Relaxed point defects in HfVAlC (P63mc)

Each is one defect in a periodic cell, named by the atoms that it adds and removes. Nearby atoms may have rearranged, and its site needn't be the most stable one. Unless it was free, the lattice is the bulk crystal's, which may come from another functional.

One C vacancy (Al24C23Hf24V24), relaxed in PBEsol:
95
Lattice="-9.1446 -5.2796 0 9.1446 -5.2796 0 0 0 13.7943" pbc="T T T"
Hf -4.584 -6.155 1.348
Hf -1.522 -6.172 1.348
Hf 1.522 -6.172 1.348
Hf 4.584 -6.155 1.348
Hf -6.108 -3.526 1.349
Hf -3.038 -3.512 1.348
Hf 0 -3.507 1.349
Hf 3.038 -3.512 1.348
Hf 6.108 -3.526 1.349
Hf 0 -8.807 1.36
Hf -1.517 -0.876 1.36
Hf 1.517 -0.876 1.36
Al 0 -7.063 3.747
Al -3.048 -7.045 3.749
Al 3.048 -7.045 3.749
Al -4.577 -4.397 3.749
Al -1.519 -4.397 3.749
Al 1.519 -4.397 3.749
Al 4.577 -4.397 3.749
Al -3.028 -1.748 3.747
Al 3.028 -1.748 3.747
Al -7.628 -4.404 3.75
Al 7.628 -4.404 3.75
Al 0 -1.752 3.75
V 0 -8.801 5.863
V -4.574 -6.158 5.858
V -1.524 -6.162 5.858
V 1.524 -6.162 5.858
V 4.574 -6.158 5.858
V -6.095 -3.519 5.863
V -3.046 -3.519 5.858
V 0 -3.522 5.863
V 3.046 -3.519 5.858
V 6.095 -3.519 5.863
V -1.522 -0.879 5.863
V 1.522 -0.879 5.863
C -1.526 -7.92 6.891
C 1.526 -7.92 6.891
C -6.096 -5.278 6.891
C -3.048 -5.28 6.885
C 0 -5.282 6.888
C 3.048 -5.28 6.885
C 6.096 -5.278 6.891
C -4.57 -2.639 6.888
C -1.523 -2.641 6.891
C 1.523 -2.641 6.891
C 4.57 -2.639 6.888
C 0 0 6.895
Hf -3.051 -7.038 8.252
Hf 0 -7.041 8.251
Hf 3.051 -7.038 8.252
Hf -7.619 -4.399 8.258
Hf -4.569 -4.398 8.252
Hf -1.524 -4.403 8.252
Hf 1.524 -4.403 8.252
Hf 4.569 -4.398 8.252
Hf 7.619 -4.399 8.258
Hf -3.046 -1.759 8.251
Hf 0 -1.762 8.258
Hf 3.046 -1.759 8.251
Al -6.09 -3.516 10.647
Al 0 -3.527 10.647
Al 6.09 -3.516 10.647
Al 0 -8.832 10.654
Al -4.581 -6.152 10.652
Al -1.526 -6.171 10.652
Al 1.526 -6.171 10.652
Al 4.581 -6.152 10.652
Al -3.038 -3.516 10.652
Al 3.038 -3.516 10.652
Al -1.496 -0.864 10.654
Al 1.496 -0.864 10.654
V -7.535 -4.35 12.72
V 7.535 -4.35 12.72
V 0 -1.858 12.72
V 0 -7.062 12.762
V -3.058 -7.036 12.76
V 3.058 -7.036 12.76
V -4.564 -4.393 12.76
V -1.522 -4.41 12.76
V 1.522 -4.41 12.76
V 4.564 -4.393 12.76
V -3.029 -1.749 12.762
V 3.029 -1.749 12.762
C -1.522 -7.922 13.775
C 1.522 -7.922 13.775
C -6.1 -5.28 13.775
C -3.048 -5.28 13.784
C 0 -5.287 13.786
C 3.048 -5.28 13.784
C 6.1 -5.28 13.775
C -4.566 -2.636 13.786
C -1.523 -2.636 13.775
C 1.523 -2.636 13.775
C 4.566 -2.636 13.786
